Relaxed structures from a DFT study of Ti(OMe)4 adsorbed on bare Mo(110)

They can include metastable forms and reference structures, such as a clean host or a free molecule. Learned potentials proposed many of the starting structures, and made any amorphous part.

A slab (C4H12Mo64O4Ti), relaxed in r2SCAN+rVV10 with the first 32 atoms held:
85
Lattice="10.8912 0 0 -3.6304 10.2683 0 0 0 31" pbc="T T F"
Mo 0.908 1.284 5
Mo 3.63 1.284 5
Mo 6.353 1.284 5
Mo 9.076 1.284 5
Mo 0 3.851 5
Mo 2.723 3.851 5
Mo 5.446 3.851 5
Mo 8.168 3.851 5
Mo -0.908 6.418 5
Mo 1.815 6.418 5
Mo 4.538 6.418 5
Mo 7.261 6.418 5
Mo -1.815 8.985 5
Mo 0.908 8.985 5
Mo 3.63 8.985 5
Mo 6.353 8.985 5
Mo 0 0 7.223
Mo 2.723 0 7.223
Mo 5.446 0 7.223
Mo 8.168 0 7.223
Mo -0.908 2.567 7.223
Mo 1.815 2.567 7.223
Mo 4.538 2.567 7.223
Mo 7.261 2.567 7.223
Mo -1.815 5.134 7.223
Mo 0.908 5.134 7.223
Mo 3.63 5.134 7.223
Mo 6.353 5.134 7.223
Mo -2.723 7.701 7.223
Mo 0 7.701 7.223
Mo 2.723 7.701 7.223
Mo 5.446 7.701 7.223
Mo 3.63 1.283 9.441
Mo 9.076 1.283 9.446
Mo 5.461 3.872 9.443
Mo -0.894 6.405 9.449
Mo 1.815 6.418 9.443
Mo 4.525 6.43 9.449
Mo -1.831 8.963 9.443
Mo 0.924 1.272 9.459
Mo 6.337 1.295 9.459
Mo 0.026 3.832 9.46
Mo 2.743 3.841 9.456
Mo 8.18 3.844 9.451
Mo 7.261 6.418 9.467
Mo 0.888 8.994 9.456
Mo 3.604 9.003 9.46
Mo 6.342 8.992 9.451
Mo 6.379 5.163 11.542
Mo 8.142 7.672 11.542
Mo 8.168 0 11.584
Mo -0.907 2.566 11.584
Mo 4.59 2.647 11.646
Mo 7.315 2.569 11.574
Mo -1.8 5.12 11.591
Mo 0.907 5.129 11.582
Mo 3.61 5.196 11.567
Mo 0.021 7.639 11.567
Mo 2.723 7.706 11.582
Mo 5.431 7.715 11.591
Mo -0.96 10.188 11.646
Mo 7.206 10.266 11.573
Mo 5.434 0.009 11.741
Mo 1.827 2.558 11.741
Ti 3.63 1.283 13.691
O 4.775 2.861 13.79
O -1.145 9.974 13.79
O 5.249 0.127 13.865
O 2.011 2.44 13.865
H 3.796 4.61 14.322
H 5.584 4.679 14.331
H -1.957 8.157 14.33
H -0.17 8.224 14.324
H 6.864 1.228 14.565
H 0.396 1.339 14.563
C 4.715 4.046 14.55
C -1.088 8.789 14.551
H 0.241 3.11 14.676
H 3.389 9.724 14.675
C 6.324 0.295 14.773
C 0.937 2.27 14.773
H 4.717 3.805 15.62
H -1.092 9.031 15.62
H 5.941 0.323 15.801
H 1.319 2.242 15.8

A slab (C4H12Mo64O4Ti), relaxed in r2SCAN+rVV10 with the first 32 atoms held:
85
Lattice="10.8912 0 0 -3.6304 10.2683 0 0 0 31" pbc="T T F"
Mo 0.908 1.284 5
Mo 3.63 1.284 5
Mo 6.353 1.284 5
Mo 9.076 1.284 5
Mo 0 3.851 5
Mo 2.723 3.851 5
Mo 5.446 3.851 5
Mo 8.168 3.851 5
Mo -0.908 6.418 5
Mo 1.815 6.418 5
Mo 4.538 6.418 5
Mo 7.261 6.418 5
Mo -1.815 8.985 5
Mo 0.908 8.985 5
Mo 3.63 8.985 5
Mo 6.353 8.985 5
Mo 0 0 7.223
Mo 2.723 0 7.223
Mo 5.446 0 7.223
Mo 8.168 0 7.223
Mo -0.908 2.567 7.223
Mo 1.815 2.567 7.223
Mo 4.538 2.567 7.223
Mo 7.261 2.567 7.223
Mo -1.815 5.134 7.223
Mo 0.908 5.134 7.223
Mo 3.63 5.134 7.223
Mo 6.353 5.134 7.223
Mo -2.723 7.701 7.223
Mo 0 7.701 7.223
Mo 2.723 7.701 7.223
Mo 5.446 7.701 7.223
Mo 0.898 1.271 9.44
Mo 5.45 3.858 9.437
Mo 8.168 3.854 9.45
Mo 1.82 6.423 9.441
Mo 4.557 6.446 9.414
Mo 0.91 8.985 9.449
Mo 3.617 1.299 9.463
Mo 6.328 1.298 9.465
Mo 9.067 1.288 9.453
Mo 0.018 3.84 9.461
Mo 2.717 3.841 9.457
Mo -0.885 6.399 9.467
Mo 7.268 6.414 9.455
Mo -1.81 8.98 9.453
Mo 3.627 8.989 9.453
Mo 6.36 8.993 9.46
Mo 3.666 5.172 11.524
Mo 8.158 0 11.59
Mo 7.249 2.573 11.576
Mo 9.952 2.558 11.563
Mo 6.369 5.14 11.592
Mo 9.065 5.128 11.583
Mo -2.718 7.692 11.592
Mo 0.01 7.696 11.581
Mo 2.732 7.719 11.589
Mo 5.435 7.685 11.575
Mo -0.909 10.238 11.561
Mo 7.238 10.231 11.562
Mo 1.812 10.254 11.584
Mo 1.769 2.505 11.659
Mo 4.559 2.586 11.773
Mo 0.927 5.181 11.764
O 1.737 2.519 13.747
O 4.373 2.716 13.826
Ti 2.914 4.127 13.852
O 1.131 5.075 13.854
H -0.228 2.844 14.328
H 0.372 1.163 14.476
H 1.401 7.031 14.509
H 3.645 0.944 14.622
H 5.417 1.144 14.65
C 0.64 2.219 14.588
H -0.255 6.379 14.643
C 0.807 6.137 14.743
C 4.46 1.662 14.77
O 3.662 5.06 15.209
H 5.127 6.504 15.195
H 5.708 4.833 15.345
H 0.909 2.417 15.632
C 4.912 5.527 15.641
H 4.398 2.08 15.781
H 1.025 5.829 15.769
H 4.914 5.625 16.732

A slab (C4H12Mo64O4Ti), relaxed in r2SCAN+rVV10 with the first 32 atoms held:
85
Lattice="10.8912 0 0 -3.6304 10.2683 0 0 0 31" pbc="T T F"
Mo 0.908 1.284 5
Mo 3.63 1.284 5
Mo 6.353 1.284 5
Mo 9.076 1.284 5
Mo 0 3.851 5
Mo 2.723 3.851 5
Mo 5.446 3.851 5
Mo 8.168 3.851 5
Mo -0.908 6.418 5
Mo 1.815 6.418 5
Mo 4.538 6.418 5
Mo 7.261 6.418 5
Mo -1.815 8.985 5
Mo 0.908 8.985 5
Mo 3.63 8.985 5
Mo 6.353 8.985 5
Mo 0 0 7.223
Mo 2.723 0 7.223
Mo 5.446 0 7.223
Mo 8.168 0 7.223
Mo -0.908 2.567 7.223
Mo 1.815 2.567 7.223
Mo 4.538 2.567 7.223
Mo 7.261 2.567 7.223
Mo -1.815 5.134 7.223
Mo 0.908 5.134 7.223
Mo 3.63 5.134 7.223
Mo 6.353 5.134 7.223
Mo -2.723 7.701 7.223
Mo 0 7.701 7.223
Mo 2.723 7.701 7.223
Mo 5.446 7.701 7.223
Mo 0.923 1.283 9.449
Mo 3.635 1.29 9.441
Mo 6.356 1.284 9.45
Mo 9.09 1.276 9.447
Mo 8.168 3.846 9.447
Mo 7.257 6.407 9.442
Mo 3.638 8.983 9.435
Mo 2.718 3.849 9.46
Mo -0.001 3.855 9.452
Mo 5.443 3.853 9.459
Mo -0.92 6.428 9.469
Mo 1.804 6.418 9.453
Mo 4.538 6.418 9.452
Mo -1.822 8.989 9.48
Mo 0.898 8.985 9.461
Mo 6.374 8.974 9.451
Mo 5.494 0.029 11.533
Mo -0.908 2.596 11.563
Mo 1.838 2.56 11.596
Mo 4.526 2.569 11.588
Mo 7.259 2.58 11.583
Mo 3.615 5.135 11.598
Mo 6.336 5.095 11.57
Mo 9.082 5.109 11.578
Mo 0.896 5.158 11.6
Mo 0.062 7.712 11.649
Mo 2.735 7.686 11.574
Mo 5.413 7.687 11.559
Mo 4.533 10.259 11.552
Mo -0.01 0.027 11.699
Mo 2.697 0.017 11.666
Mo 8.105 7.633 11.676
O -0.283 9.087 13.453
O 10.623 0.059 13.825
O 8.178 7.611 13.829
H 1.749 9.312 13.837
Ti -2.205 9.428 14.035
H 8.996 1.149 14.446
H -0.368 2.063 14.353
C 0.78 9.443 14.351
H -1.961 5.827 14.54
C 10.075 1.094 14.624
H 7.156 6.005 14.607
H 4.296 0.211 14.67
C 8.109 6.526 14.74
H 0.766 8.77 15.212
O -1.776 10.155 15.632
H 10.27 0.886 15.679
H 8.188 6.899 15.766
H 1.988 1.908 16.019
C 2.194 0.941 16.488
H 3.26 0.898 16.736
H 1.622 0.867 17.418

A slab (C4H12Mo64O4Ti), relaxed in r2SCAN+rVV10 with the first 32 atoms held:
85
Lattice="10.8912 0 0 -3.6304 10.2683 0 0 0 31" pbc="T T F"
Mo 0.908 1.284 5
Mo 3.63 1.284 5
Mo 6.353 1.284 5
Mo 9.076 1.284 5
Mo 0 3.851 5
Mo 2.723 3.851 5
Mo 5.446 3.851 5
Mo 8.168 3.851 5
Mo -0.908 6.418 5
Mo 1.815 6.418 5
Mo 4.538 6.418 5
Mo 7.261 6.418 5
Mo -1.815 8.985 5
Mo 0.908 8.985 5
Mo 3.63 8.985 5
Mo 6.353 8.985 5
Mo 0 0 7.223
Mo 2.723 0 7.223
Mo 5.446 0 7.223
Mo 8.168 0 7.223
Mo -0.908 2.567 7.223
Mo 1.815 2.567 7.223
Mo 4.538 2.567 7.223
Mo 7.261 2.567 7.223
Mo -1.815 5.134 7.223
Mo 0.908 5.134 7.223
Mo 3.63 5.134 7.223
Mo 6.353 5.134 7.223
Mo -2.723 7.701 7.223
Mo 0 7.701 7.223
Mo 2.723 7.701 7.223
Mo 5.446 7.701 7.223
Mo 3.614 1.288 9.449
Mo 9.073 1.284 9.44
Mo 0.013 3.843 9.441
Mo 8.177 3.845 9.433
Mo 5.448 3.872 9.438
Mo -0.901 6.416 9.447
Mo 0.917 1.27 9.45
Mo 6.341 1.283 9.455
Mo 2.741 3.856 9.472
Mo 1.828 6.415 9.456
Mo 4.528 6.424 9.461
Mo 7.27 6.423 9.461
Mo -1.816 8.973 9.452
Mo 0.894 8.996 9.465
Mo 3.625 8.985 9.453
Mo 6.347 8.985 9.461
Mo 6.399 5.154 11.534
Mo 5.446 0.043 11.596
Mo 7.321 2.546 11.585
Mo 1.73 2.555 11.646
Mo 4.626 2.615 11.626
Mo 9.938 2.573 11.579
Mo -1.795 5.122 11.585
Mo 0.895 5.15 11.571
Mo -2.723 7.699 11.573
Mo 0.012 7.683 11.577
Mo 2.737 7.693 11.596
Mo 5.418 7.703 11.591
Mo 7.239 10.232 11.55
Mo 4.527 10.263 11.593
Mo 3.58 5.101 11.683
Mo -0.898 10.252 11.715
O 4.192 3.843 13.459
O 2.744 0.058 13.827
O 1.755 2.625 13.782
Ti 3.538 1.833 13.87
H 6.121 4.587 13.858
C 5.134 4.464 14.345
H -0.168 2.948 14.435
H 0.381 1.25 14.51
H 0.003 8.595 14.525
H 4.752 5.443 14.64
C 0.686 2.294 14.652
H -1.772 8.672 14.671
C -0.847 9.251 14.751
O 4.673 1.546 15.249
H 6.73 1.649 15.177
H 5.287 3.832 15.222
H 6.059 0.056 15.561
C 5.927 1.132 15.718
H 0.994 2.449 15.692
H -0.737 9.648 15.764
H 6.016 1.348 16.788

The free adsorbate (C4H12O4Ti), relaxed in r2SCAN+rVV10:
21
C4H12O4Ti
Ti -0.002 0.002 -0.018
C -2.578 0.915 1.298
O -1.208 0.865 1.007
H -3.153 0.293 0.604
H -2.759 0.562 2.318
H -2.936 1.946 1.221
C 2.573 -0.917 1.296
O 1.203 -0.862 1.009
H 2.927 -1.949 1.218
H 2.758 -0.565 2.315
H 3.149 -0.298 0.6
C 0.941 2.585 -1.294
O 0.862 1.209 -1.043
H 1.978 2.921 -1.201
H 0.325 3.153 -0.589
H 0.599 2.801 -2.311
C -0.936 -2.583 -1.293
O -0.863 -1.207 -1.043
H -1.972 -2.924 -1.204
H -0.321 -3.148 -0.583
H -0.588 -2.8 -2.307

A slab (C4H12Mo64O4Ti), relaxed in rev-vdW-DF2 with the first 32 atoms held:
85
Lattice="10.9054 0 0 -3.6351 10.2817 0 0 0 31.0403" pbc="T T F"
Mo 0.909 1.286 5.006
Mo 3.635 1.286 5.006
Mo 6.361 1.286 5.006
Mo 9.088 1.286 5.006
Mo 0 3.856 5.006
Mo 2.727 3.856 5.006
Mo 5.453 3.856 5.006
Mo 8.179 3.856 5.006
Mo -0.909 6.426 5.006
Mo 1.817 6.426 5.006
Mo 4.544 6.426 5.006
Mo 7.27 6.426 5.006
Mo -1.817 8.997 5.006
Mo 0.909 8.997 5.006
Mo 3.635 8.997 5.006
Mo 6.361 8.997 5.006
Mo 0 0 7.232
Mo 2.727 0 7.232
Mo 5.453 0 7.232
Mo 8.179 0 7.232
Mo -0.909 2.57 7.232
Mo 1.817 2.57 7.232
Mo 4.544 2.57 7.232
Mo 7.27 2.57 7.232
Mo -1.817 5.141 7.232
Mo 0.909 5.141 7.232
Mo 3.635 5.141 7.232
Mo 6.361 5.141 7.232
Mo -2.727 7.711 7.232
Mo 0 7.711 7.232
Mo 2.727 7.711 7.232
Mo 5.453 7.711 7.232
Mo 0.929 1.272 9.473
Mo 3.635 1.285 9.454
Mo 6.342 1.298 9.473
Mo 9.088 1.285 9.456
Mo 0.028 3.835 9.471
Mo 2.748 3.843 9.468
Mo 8.19 3.849 9.461
Mo 5.469 3.877 9.453
Mo -0.897 6.413 9.458
Mo 1.818 6.426 9.451
Mo 4.533 6.439 9.458
Mo 7.27 6.426 9.474
Mo -1.834 8.974 9.453
Mo 0.887 9.008 9.468
Mo 3.607 9.016 9.471
Mo 6.351 9.002 9.461
Mo 8.177 0.002 11.593
Mo -0.906 2.567 11.594
Mo 7.326 2.574 11.585
Mo -1.803 5.128 11.603
Mo 0.912 5.136 11.594
Mo 3.617 5.204 11.574
Mo 6.387 5.171 11.56
Mo 0.019 7.646 11.574
Mo 2.724 7.715 11.593
Mo 5.438 7.723 11.604
Mo 8.153 7.681 11.559
Mo 7.215 10.276 11.586
Mo 4.6 2.658 11.676
Mo -0.964 10.195 11.674
Mo 5.432 0.013 11.757
Mo 1.839 2.555 11.76
Ti 3.638 1.285 13.726
O 4.798 2.86 13.811
O -1.148 9.983 13.812
O 5.263 0.112 13.881
O 2.009 2.45 13.886
H 5.733 4.625 14.366
H -2.017 8.185 14.372
H -0.219 8.228 14.44
H 3.939 4.624 14.508
H 6.909 1.168 14.609
H 0.382 1.358 14.606
C 4.854 4.011 14.634
C -1.143 8.816 14.615
H 0.233 3.145 14.694
H 3.384 9.66 14.697
C 6.339 0.241 14.803
C 0.931 2.297 14.803
H 4.941 3.708 15.693
H -1.19 9.097 15.682
H 5.946 0.264 15.836
H 1.32 2.282 15.837

A slab (C4H12Mo64O4Ti), relaxed in vdW-DF2 with the first 32 atoms held:
85
Lattice="11.1831 0 0 -3.7277 10.5435 0 0 0 31.8308" pbc="T T F"
Mo 0.932 1.318 5.134
Mo 3.727 1.318 5.134
Mo 6.523 1.318 5.134
Mo 9.319 1.318 5.134
Mo 0 3.954 5.134
Mo 2.796 3.954 5.134
Mo 5.592 3.954 5.134
Mo 8.387 3.954 5.134
Mo -0.932 6.59 5.134
Mo 1.864 6.59 5.134
Mo 4.66 6.59 5.134
Mo 7.456 6.59 5.134
Mo -1.864 9.226 5.134
Mo 0.932 9.226 5.134
Mo 3.727 9.226 5.134
Mo 6.523 9.226 5.134
Mo 0 0 7.417
Mo 2.796 0 7.417
Mo 5.592 0 7.417
Mo 8.387 0 7.417
Mo -0.932 2.636 7.417
Mo 1.864 2.636 7.417
Mo 4.66 2.636 7.417
Mo 7.456 2.636 7.417
Mo -1.864 5.272 7.417
Mo 0.932 5.272 7.417
Mo 3.727 5.272 7.417
Mo 6.523 5.272 7.417
Mo -2.796 7.907 7.417
Mo 0 7.907 7.417
Mo 2.796 7.907 7.417
Mo 5.592 7.907 7.417
Mo 0.955 1.303 9.72
Mo 3.728 1.318 9.712
Mo 6.501 1.332 9.72
Mo 9.319 1.318 9.696
Mo 0.031 3.932 9.715
Mo 2.819 3.938 9.715
Mo 8.398 3.947 9.704
Mo 5.608 3.975 9.697
Mo -0.92 6.576 9.701
Mo 1.864 6.59 9.692
Mo 4.648 6.603 9.701
Mo 7.455 6.59 9.717
Mo -1.88 9.204 9.697
Mo 0.909 9.241 9.715
Mo 3.697 9.247 9.714
Mo 6.512 9.232 9.703
Mo 8.382 0.004 11.887
Mo -0.926 2.632 11.887
Mo 7.513 2.644 11.877
Mo -1.851 5.261 11.899
Mo 0.939 5.266 11.889
Mo 3.713 5.337 11.863
Mo 6.552 5.306 11.854
Mo 0.015 7.841 11.863
Mo 2.79 7.913 11.889
Mo 5.579 7.918 11.899
Mo 8.359 7.873 11.854
Mo 7.398 10.535 11.877
Mo 4.722 2.733 11.984
Mo -0.994 10.446 11.984
Mo 1.864 2.636 12.069
Mo 1.864 10.542 12.069
Ti 3.728 1.318 14.095
O 4.912 2.908 14.196
O -1.18 10.269 14.197
O 5.372 0.117 14.257
O 2.085 2.519 14.257
H 5.849 4.654 14.837
H -2.12 8.531 14.853
H 4.074 4.636 15.026
H -0.341 8.531 15.004
H 7.005 1.149 15.076
H 0.472 1.475 15.101
H 0.338 3.254 15.119
C 4.987 4.032 15.094
C -1.246 9.144 15.093
H 3.375 9.913 15.139
C 6.433 0.228 15.233
C 1.025 2.411 15.235
H 5.103 3.667 16.12
H -1.337 9.506 16.123
H 6 0.236 16.24
H 1.457 2.438 16.242
